Relaxed structures: amorphous SiO2/HfO2 with an oxide layer of 75% Tm and 25% Pa

Each slab has the added oxide between SiO2 below and HfO2 above. Learned potentials melted, quenched and relaxed it. DFT then relaxed only its middle, for up to 12 steps.

A slab (Hf24O110Pa2Si24Tm6), relaxed in r2SCAN:
166
Lattice="10.5 0 0 0 10.5 0 0 0 29" pbc="T T F"
O 7.79 6.24 5.137
O 10.41 6.859 5.128
O 4.939 6.402 5.189
O 6.233 4.165 5.362
O 9.533 4.225 5.468
O 2.525 7.428 5.512
O 0.733 9.463 5.499
O 2.498 0.951 5.678
Si 6.339 5.727 5.693
Si 9.263 5.832 5.72
O 10.414 1.648 5.784
O 7.831 2.153 5.759
Si 0.988 7.881 5.848
O 5.089 1.95 5.921
Si 1.001 0.464 6.125
Si 6.422 2.822 6.23
Si 9.294 2.764 6.193
Si 3.802 6.824 6.304
Si 3.625 1.691 6.589
O 2.949 3.075 7.076
O 3.467 5.588 7.338
O 6.349 5.993 7.299
O 9.305 6.053 7.344
O 4.55 7.909 7.269
O 0.857 7.606 7.45
O 0.977 0.293 7.731
O 1.061 4.887 7.687
O 3.947 0.714 7.822
O 9.174 3.035 7.817
O 6.599 3.22 7.817
O 7.126 8.416 7.774
Si 2.572 4.368 7.95
Si 5.906 7.375 8.005
Si 0.24 6.236 8.08
O 9.079 9.995 8.463
O 6.504 0.295 8.567
Si 7.905 3.385 8.794
Si 7.565 9.588 8.793
Si 0.04 10.444 8.993
Si 4.923 0.411 9.082
O 2.949 4.059 9.451
O 5.41 7.125 9.542
O 0.236 6.629 9.645
O 4.484 9.499 9.733
O 8.508 4.55 9.8
O 7.826 2.128 9.864
O 0.695 9.275 9.873
O 10.311 1.196 10.008
O 2.707 7.558 9.97
O 4.695 1.519 10.23
Si 1.151 7.803 10.326
Si 4.249 8.01 10.287
O 7.541 9.171 10.373
O 0.616 4.125 10.57
Si 9.024 1.705 10.849
Si 2.194 3.949 10.868
Si 9.59 4.415 11.068
O 2.607 2.549 11.552
Si 3.995 1.659 11.718
O 2.753 5.202 11.718
O 9.322 2.95 11.835
O 0.803 7.715 11.913
O 4.381 7.889 11.907
Si 7.709 9.702 11.89
O 8.607 0.591 11.957
O 9.441 5.494 12.198
O 3.567 0.197 12.288
O 8.75 8.673 12.647
O 6.318 10.144 12.556
O 5.014 2.349 12.737
O 5.704 5.629 12.852
Si 10.374 8.532 12.965
O 0.581 9.915 13.343
Pa 3.603 6.087 13.391
Hf 4.516 9.383 13.415
Tm 6.236 1.487 14.196
Tm 9.876 0.843 14.303
O 2.121 5.114 14.341
Si 6.373 5.293 14.267
Tm 9.678 5.705 14.253
O 3.153 8.096 14.268
O 10.345 7.687 14.375
O 6.117 8.465 14.472
O 6.648 3.709 14.662
O 7.915 0.183 14.801
O 7.657 6.153 14.784
O 4.564 0.24 15.012
O 4.976 5.455 15.198
Tm 1.518 8.792 15.587
O 0.251 2.135 15.687
Pa 7.671 8.624 15.69
O 3.555 2.727 15.779
Tm 1.586 3.759 16.003
O 10.351 10.086 15.951
O 10.49 5.185 16.066
Hf 5.209 3.686 16.279
O 6.204 1.918 16.453
Hf 3.974 0.919 16.856
O 6.363 7.744 17.003
O 2.302 10.31 17.085
O 1.331 7.647 17.27
O 8.904 7.416 17.428
Hf 0.254 0.867 17.478
O 8.297 9.886 17.532
O 5.792 4.905 17.737
O 1.914 4.971 17.79
O 5.421 10.346 17.804
Hf 0.152 6.14 17.879
O 8.769 4.947 17.961
Hf 7.168 0.937 18.121
O 1.595 2.269 18.061
Hf 7.249 6.325 18.149
O 9.139 1.951 18.186
O 4.369 2.625 18.197
O 3.907 7.691 18.981
Tm 2.037 8.718 19.159
Hf 8.966 8.784 19.248
O 0.108 10.181 19.249
Hf 2.028 3.753 19.294
Hf 5.269 8.944 19.349
O 6.984 2.499 19.388
Hf 8.763 3.592 19.355
Hf 5.415 3.811 19.415
O 10.496 7.468 19.512
O 7.167 7.715 19.544
O 0.175 4.55 19.714
O 7.248 10.291 19.827
O 3.684 4.734 19.893
O 7.156 4.977 19.876
O 3.686 10.153 19.871
O 1.922 3.727 21.467
O 5.42 3.726 21.467
O 8.921 3.727 21.468
O 1.919 8.977 21.468
O 5.421 8.977 21.471
O 8.921 8.977 21.471
O 1.922 1.002 21.663
O 5.424 1.001 21.663
O 8.921 1.001 21.668
O 8.922 6.25 21.667
O 1.924 6.252 21.66
O 5.421 6.252 21.664
Hf 0.173 5.138 21.951
Hf 3.672 5.138 21.952
Hf 7.17 5.138 21.952
Hf 0.172 10.387 21.955
Hf 3.672 10.389 21.952
Hf 7.171 10.388 21.957
Hf 1.923 2.474 23.05
Hf 5.422 2.473 23.051
Hf 8.922 2.473 23.052
Hf 1.923 7.722 23.05
Hf 5.421 7.722 23.053
Hf 8.923 7.722 23.053
O 0.172 3.764 23.421
O 3.671 3.766 23.424
O 7.168 3.765 23.423
O 0.172 9.012 23.425
O 3.668 9.016 23.422
O 7.171 9.015 23.428
O 0.172 1.325 23.477
O 3.673 1.326 23.477
O 7.171 1.325 23.482
O 0.175 6.573 23.476
O 3.672 6.575 23.479
O 7.17 6.576 23.477

A slab (Hf24O110Pa2Si24Tm6), relaxed in r2SCAN:
166
Lattice="10.5 0 0 0 10.5 0 0 0 29" pbc="T T F"
O 7.074 5.351 5.101
O 8.519 3.264 5.172
O 4.987 6.878 5.261
O 9.658 9.838 5.293
O 0.181 1.954 5.441
O 5.812 2.971 5.54
O 0.359 4.674 5.453
O 2.232 6.563 5.531
O 10.15 7.222 5.464
O 7.643 7.976 5.542
O 3.707 4.437 5.576
Si 7.146 3.866 5.77
Si 6.57 6.749 5.752
Si 9.993 3.36 5.864
Si 3.713 6.039 5.924
Si 0.732 6.16 6.033
Si 9.18 8.419 5.969
Si 0.029 0.477 6.092
O 3.584 1.677 6.184
Si 4.358 3.107 6.273
O 1.559 10.446 6.301
Si 2.772 0.63 7.143
O 6.54 6.491 7.34
O 7.267 3.893 7.395
O 9.779 0.637 7.537
O 9.819 3.483 7.475
O 3.912 6.239 7.528
O 9.44 8.628 7.588
O 0.684 6.24 7.663
O 3.672 9.899 7.745
O 4.418 3.445 7.844
Si 8.556 4.02 8.35
O 2.139 1.494 8.371
Si 5.299 6.483 8.352
Si 9.726 9.904 8.613
O 8.817 5.601 8.673
O 5.212 8.013 8.795
Si 1.61 6.496 8.977
O 2.536 7.837 9.045
Si 3.827 8.833 9
Si 3.891 4.337 9.145
O 2.462 5.132 9.209
O 0.729 9.985 9.321
O 5.183 5.32 9.447
O 8.103 3.036 9.575
Si 1.499 0.901 9.765
O 8.625 9.919 9.782
Si 9.383 6.185 10.105
O 0.424 6.694 10.072
O 5.674 1.785 10.255
O 3.67 3.396 10.424
O 4.187 9.426 10.471
O 2.874 0.946 10.644
O 8.447 7.41 10.61
O 0.38 1.577 10.71
Si 7.046 2.599 10.722
Si 4.141 1.939 10.904
O 9.303 4.957 11.149
Si 8.245 8.949 11.053
O 6.695 9.257 11.424
O 6.652 3.906 11.617
Si 5.115 8.763 11.645
O 7.768 1.54 11.751
O 4.857 7.213 11.817
O 9.195 9.376 12.315
O 4.385 1.954 12.483
Pa 9.835 1.059 12.56
Si 9.61 4.631 12.7
O 10.053 3.097 12.946
O 0.297 5.616 13.116
O 4.851 9.399 13.13
Tm 6.111 0.796 13.236
Si 6.74 4.267 13.221
O 8.223 4.857 13.539
O 5.585 5.307 13.707
Tm 4.413 7.075 13.874
O 0.681 0.226 14.028
O 6.259 2.923 13.995
Tm 4.064 3.598 14.005
O 2.863 5.554 13.96
O 8.509 0.866 14.274
Si 1.28 5.718 14.425
Tm 10.22 8.86 14.887
O 3.639 1.751 14.981
O 0.985 7.202 14.968
O 6.072 0.479 15.304
O 0.968 4.453 15.379
Tm 2.009 0.761 15.811
O 8.328 9.095 15.992
Hf 7.892 0.584 16.13
O 4.533 3.788 16.146
O 4.463 7.19 16.151
Hf 4.963 1.691 16.501
O 0.916 9.588 16.472
O 6.978 2.344 16.896
O 3.77 10.431 16.914
Hf 4.45 5.478 17.135
Tm 0.678 4.021 17.368
O 2.079 2.229 17.512
O 2.526 5.237 17.747
O 6.437 10.306 17.719
O 9.239 0.01 17.836
O 9.328 5.078 17.798
O 9.637 2.529 17.866
O 6.282 4.988 17.948
O 9.739 7.706 17.918
Hf 4.496 8.802 17.88
O 6.31 7.779 18.006
Hf 7.915 3.607 18.183
Hf 8.028 8.795 18.153
O 2.648 8.12 18.316
Hf 0.81 8.875 18.334
O 4.748 1.939 18.654
O 4.445 6.653 19.083
Hf 9.672 6.191 19.446
Hf 6.192 0.714 19.486
Hf 9.606 1.134 19.451
Pa 2.775 2.415 19.521
Hf 2.469 6.242 19.497
Hf 6.405 6.287 19.486
O 7.733 2.117 19.6
O 0.881 4.808 19.796
O 0.814 7.351 19.821
O 8.047 7.389 19.756
O 4.652 9.796 19.756
O 0.602 10.127 19.832
O 0.856 2.211 19.915
O 3.877 4.245 19.94
O 7.866 10.009 19.931
O 7.888 4.802 19.95
O 2.573 0.669 21.566
O 6.078 0.666 21.566
O 9.575 0.669 21.569
O 2.572 5.92 21.568
O 6.077 5.916 21.563
O 9.578 5.917 21.563
O 2.576 3.39 21.763
O 6.076 3.389 21.756
O 9.577 3.389 21.765
O 2.575 8.642 21.765
O 6.077 8.638 21.759
O 9.575 8.64 21.76
Hf 4.326 4.504 22.047
Hf 7.827 4.503 22.046
Hf 4.326 9.754 22.048
Hf 7.826 9.755 22.05
Hf 0.826 4.505 22.051
Hf 0.824 9.756 22.052
Hf 6.076 1.918 23.149
Hf 6.076 7.166 23.149
Hf 9.575 7.167 23.149
Hf 2.576 1.917 23.152
Hf 9.575 1.918 23.155
Hf 2.575 7.168 23.153
O 0.825 0.623 23.526
O 4.325 0.621 23.521
O 7.826 0.623 23.525
O 0.823 5.873 23.526
O 4.328 5.87 23.521
O 7.827 5.872 23.519
O 0.826 3.066 23.579
O 4.327 3.063 23.574
O 7.822 3.066 23.576
O 0.823 8.316 23.577
O 4.327 8.313 23.576
O 7.824 8.314 23.576

A slab (Hf24O110Pa2Si24Tm6), relaxed in r2SCAN:
166
Lattice="10.5 0 0 0 10.5 0 0 0 29" pbc="T T F"
O 1.726 0.815 5.177
O 8.563 4.352 5.23
O 8.873 7.211 5.31
O 9.904 9.843 5.298
O 4.494 1.259 5.375
O 7.326 1.817 5.501
O 9.898 2.016 5.535
O 2.766 3.223 5.558
Si 0.227 0.651 5.839
O 5.592 3.574 5.782
O 6.58 5.995 5.839
Si 2.967 1.622 5.869
Si 8.563 2.838 5.916
Si 8.208 5.837 5.886
Si 5.797 2.002 6.043
O 1.761 5.754 6.062
Si 9.53 8.482 6.125
Si 2.728 4.519 6.511
Si 5.654 4.928 6.647
O 0.451 7.987 6.679
O 4.114 5.325 6.773
Si 1.43 6.865 7.214
O 8.553 8.902 7.339
O 0.432 0.506 7.454
O 2.876 1.287 7.463
O 8.455 3.114 7.53
O 8.64 5.703 7.457
O 5.712 1.647 7.614
O 2.737 7.598 7.844
O 2.188 3.916 7.927
O 6.353 4.644 8.094
Si 7.969 4.474 8.304
Si 1.719 0.686 8.438
O 0.811 6.047 8.466
Si 8.082 9.222 8.836
O 6.681 10.021 8.757
Si 6.321 1.082 8.978
O 1.685 9.662 9.01
Si 2.814 8.554 9.115
O 4.168 9.431 9.113
Si 1.64 4.817 9.166
O 7.583 1.821 9.646
O 7.47 7.952 9.748
O 9.311 9.803 9.674
O 1.732 1.538 9.82
O 8.442 4.582 9.838
O 5.177 1.089 10.136
O 0.555 4.082 10.069
O 2.919 5.211 10.073
O 5.153 6.729 10.116
O 2.762 7.751 10.527
Si 4.506 10.189 10.493
Si 9.651 4.136 10.829
Si 3.699 6.415 10.818
Si 6.304 7.645 10.834
Si 7.966 1.826 11.246
O 9.411 2.605 11.332
O 5.414 9.071 11.338
Si 9.52 9.806 11.312
O 3.19 0.034 11.44
Si 1.726 0.954 11.367
O 0.476 10.461 11.552
O 8.304 0.328 11.793
O 9.373 8.396 11.999
O 6.832 2.566 12.056
O 9.739 4.942 12.225
O 6.822 6.933 12.2
O 3.943 6.308 12.381
O 1.606 2.115 12.473
Tm 8.94 6.717 13.143
Tm 3.881 9.019 13.174
Tm 5.563 5.736 13.745
O 1.934 9.244 13.72
Pa 0.082 3.064 13.861
O 4.914 0.213 14.025
Tm 6.318 1.965 13.973
O 8.745 2.147 14.13
O 0.295 7.082 14.252
O 5.19 3.694 14.533
O 4.528 7.592 14.603
Si 0.77 8.645 14.625
O 7.656 5.736 14.69
O 9.932 9.508 14.82
O 0.566 1.798 15.292
O 10.126 4.611 15.275
O 2.478 4.991 15.591
Tm 9.236 0.714 15.743
O 6.853 1.173 15.944
O 5.439 5.778 16.002
Hf 0.874 6.089 16.023
O 1.493 8.17 16.043
Tm 4.882 0.204 16.134
Si 5.032 7.373 16.131
Hf 4.096 4.073 16.285
O 6.104 8.603 16.278
O 3.542 2.152 16.562
Pa 7.946 5.082 16.761
O 9.387 6.588 16.986
O 8.595 3.026 17.153
O 3.963 7.459 17.345
O 5.942 3.289 17.608
O 3.291 10.189 17.603
O 8.463 10.368 17.648
O 0.722 10.352 17.698
O 0.91 3.154 17.777
Hf 1.992 1.521 17.881
Hf 7.232 1.678 18.031
O 1.234 6.64 17.987
O 6.616 6.731 18.033
Hf 2.055 8.549 18.037
Hf 7.175 8.713 18.108
O 5.92 10.449 18.058
O 3.881 4.836 18.272
O 8.799 4.986 18.834
Hf 10.059 3.306 19.207
Hf 10.087 6.639 19.191
Hf 4.862 6.679 19.181
O 8.825 8.383 19.211
O 3.482 1.661 19.299
Hf 4.794 3.344 19.338
Hf 9.896 10.306 19.258
O 8.784 1.629 19.393
Hf 4.44 10.256 19.406
O 3.46 8.46 19.553
O 0.797 1.452 19.739
O 0.765 8.596 19.683
O 5.962 8.563 19.727
O 6.059 1.706 19.78
O 0.611 4.987 19.87
O 5.832 5.028 19.884
O 4.815 3.289 21.42
O 10.065 3.289 21.414
O 4.813 6.791 21.42
O 10.063 6.79 21.415
O 4.812 10.29 21.421
O 10.063 10.288 21.415
O 2.094 3.29 21.613
O 7.342 3.29 21.617
O 2.092 6.789 21.614
O 7.34 6.793 21.618
O 2.091 10.29 21.614
O 7.34 10.291 21.617
Hf 0.98 1.54 21.898
Hf 6.229 1.541 21.906
Hf 0.981 5.038 21.898
Hf 6.231 5.04 21.904
Hf 0.979 8.539 21.898
Hf 6.227 8.541 21.907
Hf 3.566 3.288 23.004
Hf 8.818 3.289 23.002
Hf 3.563 6.788 23.004
Hf 8.816 6.79 23.001
Hf 3.563 10.289 23.005
Hf 8.816 10.289 23.002
O 2.418 1.54 23.427
O 4.86 1.539 23.377
O 7.671 1.541 23.43
O 10.111 1.54 23.369
O 2.42 5.04 23.428
O 4.86 5.039 23.374
O 7.672 5.042 23.429
O 10.112 5.037 23.369
O 2.418 8.54 23.426
O 4.859 8.54 23.379
O 7.671 8.542 23.43
O 10.111 8.54 23.372

A slab (Hf24O110Pa2Si24Tm6), relaxed in r2SCAN:
166
Lattice="10.5 0 0 0 10.5 0 0 0 29" pbc="T T F"
O 9.453 1.031 5.316
O 2.692 1.472 5.329
O 0.976 9.902 5.308
O 9.105 8.671 5.515
O 3.424 9.337 5.501
O 3.265 4.152 5.551
O 4.354 6.725 5.574
O 8.498 3.562 5.698
Si 9.963 10.041 5.828
O 0.69 3.065 5.947
Si 2.359 10.477 5.923
O 5.934 4.643 5.986
O 8.193 6.123 6.042
Si 9.647 2.476 6.111
Si 2.338 2.895 6.079
Si 4.397 5.188 6.189
Si 4.208 8.184 6.321
Si 7.524 4.675 6.426
Si 8.807 7.499 6.648
O 5.645 8.907 6.6
O 9.979 10.101 7.45
O 10.143 7.243 7.511
O 2.252 0.192 7.555
O 2.799 2.696 7.635
O 9.347 2.107 7.674
O 3.351 7.867 7.674
O 7.481 0.161 7.802
O 3.961 5.355 7.758
O 7.769 8.031 7.755
Si 6.704 9.219 7.785
O 7.533 4.379 8.013
Si 9.003 0.622 8.231
Si 2.952 1.328 8.5
Si 3.072 6.487 8.51
O 1.5 6.109 8.643
O 4.458 0.77 8.764
Si 0.154 6.891 8.973
O 6.739 2.084 9.226
O 6.053 9.073 9.31
Si 7.262 3.541 9.371
O 9.682 5.821 9.678
O 9.438 0.547 9.77
O 2.022 1.474 9.853
O 3.604 6.804 10.012
O 0.349 8.136 10.021
O 8.665 3.502 10.193
O 6.141 4.281 10.332
O 8.353 8.538 10.29
Tm 5.791 0.736 10.443
O 0.807 3.78 10.352
Si 6.809 8.286 10.544
Si 9.866 4.487 10.56
O 6.472 6.759 10.768
Si 1.38 2.395 11.003
Si 9.705 8.404 11.151
Si 9.206 0.867 11.339
Si 6.118 5.364 11.495
Si 3.52 6.794 11.61
O 7.694 1.079 11.667
O 0.036 1.773 11.807
O 6.299 9.179 11.774
O 9.741 9.858 12.041
O 2.502 2.7 12.12
O 9.683 4.883 12.106
O 4.585 5.572 12.084
O 2.178 6.143 12.215
O 3.969 8.172 12.295
O 9.611 7.424 12.352
O 4.564 0.311 12.545
O 7.052 5.021 12.751
Si 5.048 9.286 12.835
Hf 2.892 4.385 13.228
Si 8.561 4.654 13.29
O 8.69 3.128 13.733
Tm 0.47 6.539 13.709
Si 9.985 9.469 13.811
O 0.897 8.772 13.862
O 4.487 3.478 13.991
O 1.046 4.17 13.955
O 9.791 0.531 14.321
O 5.576 9.041 14.314
Tm 3.983 1.378 14.361
Hf 0.012 2.501 14.37
O 9.065 5.668 14.416
O 3.097 5.622 14.838
O 8.83 8.799 14.757
O 1.855 1.55 15.023
O 6.77 6.238 15.536
O 3.38 9.98 15.569
Pa 5.18 5.168 15.665
O 0.375 6.876 15.845
O 5.468 1.12 15.944
Tm 8.438 0.065 16.08
O 9.887 2.741 16.182
Tm 8.784 6.92 16.174
O 4.393 7.21 16.248
Hf 5.02 9.049 16.265
Hf 1.814 0.255 16.535
O 4.156 3.541 16.589
Tm 2.245 6.609 16.62
O 7.015 9.049 16.942
O 10.399 9.969 16.906
O 6.406 4.254 17.488
O 7.49 1.356 17.611
Pa 5.36 2.259 17.726
O 1.579 4.826 17.675
O 9.056 5.189 17.75
O 2.002 8.598 17.709
O 1.09 1.733 17.835
O 3.504 0.793 17.886
Hf 10.463 3.609 17.855
O 8.898 7.955 18.331
O 4.894 8.765 18.497
O 3.678 6.38 18.638
Hf 0.042 8.988 18.66
Hf 6.948 8.505 18.95
Hf 7.613 4.734 19.075
O 3.796 3.112 19.236
Hf 2.368 1.572 19.34
O 9.117 3.162 19.28
Hf 3.102 8.208 19.345
Hf 2.684 4.85 19.359
Hf 8.214 1.352 19.461
O 9.553 10.444 19.472
O 6.753 6.574 19.657
O 6.61 2.997 19.757
O 1.264 3.303 19.823
O 1.479 6.839 19.82
O 1.7 10.062 19.778
O 6.745 10.3 19.82
O 2.63 1.44 21.445
O 7.881 1.439 21.447
O 2.63 4.934 21.443
O 7.879 4.936 21.448
O 2.628 8.439 21.441
O 7.878 8.437 21.446
O 0.102 1.443 21.641
O 5.352 1.435 21.635
O 0.1 4.938 21.639
O 5.352 4.932 21.64
O 0.101 8.439 21.641
O 5.351 8.434 21.637
Hf 1.22 3.19 21.929
Hf 6.47 3.184 21.928
Hf 1.215 6.688 21.925
Hf 6.466 6.684 21.929
Hf 1.216 10.19 21.927
Hf 6.467 10.185 21.928
Hf 3.884 1.434 23.029
Hf 9.133 1.439 23.032
Hf 3.881 4.932 23.029
Hf 9.132 4.936 23.032
Hf 3.879 8.433 23.026
Hf 9.129 8.437 23.031
O 2.589 3.188 23.404
O 7.838 3.188 23.405
O 2.585 6.689 23.396
O 7.834 6.691 23.403
O 2.586 10.185 23.4
O 7.836 10.188 23.403
O 5.031 3.181 23.454
O 10.281 3.19 23.458
O 5.026 6.682 23.452
O 10.277 6.686 23.454
O 5.028 10.184 23.45
O 10.278 10.189 23.453

A slab (Hf24O110Pa2Si24Tm6), relaxed in r2SCAN:
166
Lattice="10.5 0 0 0 10.5 0 0 0 29" pbc="T T F"
O 9.097 1.572 5.064
O 8.231 4.339 5.152
O 7.171 6.848 5.154
O 8.261 9.441 5.209
O 0.413 10.182 5.453
Si 9.341 0.075 5.715
O 5.529 4.785 5.824
Si 7.1 5.345 5.834
Si 7.196 8.347 5.841
O 3.192 10.084 5.805
Si 8.939 3.014 5.856
O 5.653 8.899 5.859
O 5.599 0.946 6.038
O 2.897 3.779 6.277
O 10.487 3.394 6.366
Si 4.717 10.113 6.425
Si 1.708 10.411 6.436
O 1.726 1.472 6.875
O 7.702 2.66 6.879
Si 1.526 3.075 6.941
Si 4.393 4.19 6.883
Si 6.295 1.896 7.176
O 9.164 0.213 7.332
O 7.541 5.536 7.394
O 7.702 8.119 7.371
O 5.116 2.912 7.578
O 1.435 9.415 7.693
O 4.487 10.1 8.034
O 4.138 5.215 8.115
Si 7.386 6.855 8.338
O 6.744 0.899 8.368
O 1.603 3.578 8.474
Si 8.28 0.438 8.653
O 5.848 6.997 8.836
Si 1.58 9.134 9.244
Si 4.926 5.686 9.433
O 2.246 7.678 9.364
O 9.036 1.591 9.505
Si 4.145 0.041 9.571
O 8.493 7.032 9.568
O 8.098 9.631 9.596
O 0.088 9.002 9.844
O 2.536 10.309 9.839
O 4.573 1.571 9.911
Si 1.615 3.765 10.065
O 5.494 4.273 10.109
Si 9.087 8.53 10.199
O 1.368 5.358 10.312
O 3.95 6.251 10.582
Si 2.369 6.612 10.558
O 4.88 9.506 10.568
O 0.54 2.804 10.734
Si 4.588 2.991 10.723
O 3.059 3.48 10.709
Si 9.423 2.522 10.8
O 8.705 3.955 10.796
Tm 8.626 5.817 11.691
O 9.039 8.211 11.75
O 1.942 7.271 11.946
Si 5.442 9.426 12.073
O 9.181 1.672 12.154
O 5.027 2.697 12.25
O 6.291 8.072 12.297
O 6.175 0.342 12.407
O 10.219 6.084 12.945
O 4.259 9.288 13.231
Si 5.761 1.669 13.284
Si 1.136 6.758 13.268
O 7.392 5.478 13.361
Tm 9.556 9.005 13.705
O 6.978 2.428 13.974
Hf 8.869 1.827 14.096
O 2.027 5.809 14.193
Pa 6.008 6.906 14.18
O 0.947 8.108 14.17
O 0.204 0.528 14.332
O 4.775 1.067 14.482
O 9.594 3.74 14.545
O 8.175 10.412 14.516
Si 4.458 9.961 14.705
O 8.132 7.558 14.759
O 4.269 6.926 15.214
Hf 8.557 5.263 15.292
O 2.662 2.815 15.42
Tm 1.239 4.312 15.475
O 5.654 9.173 15.478
O 3.149 9.955 15.653
O 6.527 5.666 15.802
Si 0.041 0.487 15.932
Tm 2.181 7.439 15.903
O 10.274 6.014 16.002
O 9.517 1.74 16.223
Tm 7.735 9.145 16.223
O 9.981 9.508 16.331
Hf 3.035 1.402 16.573
O 2.707 5.444 16.724
O 1.216 0.797 17.023
O 8.623 4.378 17.308
Pa 4.676 5.822 17.458
O 0.679 4.085 17.725
O 6.273 7.651 17.715
O 3.622 7.823 17.67
O 6.913 10.368 17.732
O 4.49 0.68 17.81
O 5.407 4.048 17.803
O 8.848 7.653 17.815
O 1.027 7.602 17.852
Hf 9.983 5.893 18.081
Hf 5.065 9.263 18.07
Hf 9.817 2.508 18.189
Hf 10.13 9.151 18.461
O 9.543 0.54 18.556
O 2.906 2.452 18.631
Tm 7.022 4.133 19.242
O 8.214 2.414 19.319
O 3.255 5.767 19.337
Hf 1.941 4.149 19.361
Hf 7.424 7.442 19.435
Hf 2.358 7.684 19.426
Hf 7.648 0.432 19.473
O 8.528 5.764 19.496
O 3.511 9.504 19.514
Hf 3.852 1.045 19.696
O 0.528 2.651 19.846
O 0.727 5.837 19.795
O 5.946 5.99 19.805
O 8.614 9.139 19.834
O 5.612 2.022 19.93
O 0.91 9.116 19.929
O 6.037 9.355 19.877
O 1.949 0.576 21.519
O 7.201 0.583 21.526
O 1.952 4.08 21.52
O 7.202 4.074 21.526
O 1.951 7.578 21.524
O 7.201 7.578 21.525
O 4.673 0.579 21.715
O 9.922 0.577 21.715
O 4.674 4.077 21.719
O 9.924 4.079 21.717
O 4.675 7.577 21.72
O 9.922 7.578 21.718
Hf 0.538 2.328 22.001
Hf 5.791 2.328 22.011
Hf 0.539 5.829 22.007
Hf 5.788 5.827 22.009
Hf 0.539 9.328 22.005
Hf 5.788 9.329 22.006
Hf 3.202 0.576 23.105
Hf 8.454 0.578 23.109
Hf 3.202 4.076 23.107
Hf 8.454 4.077 23.11
Hf 3.203 7.576 23.108
Hf 8.453 7.577 23.109
O 1.908 2.329 23.474
O 4.349 2.325 23.533
O 7.159 2.331 23.489
O 9.602 2.327 23.53
O 1.908 5.828 23.482
O 4.349 5.826 23.533
O 7.159 5.829 23.482
O 9.6 5.828 23.533
O 1.908 9.332 23.48
O 4.349 9.327 23.53
O 7.158 9.331 23.48
O 9.6 9.328 23.533
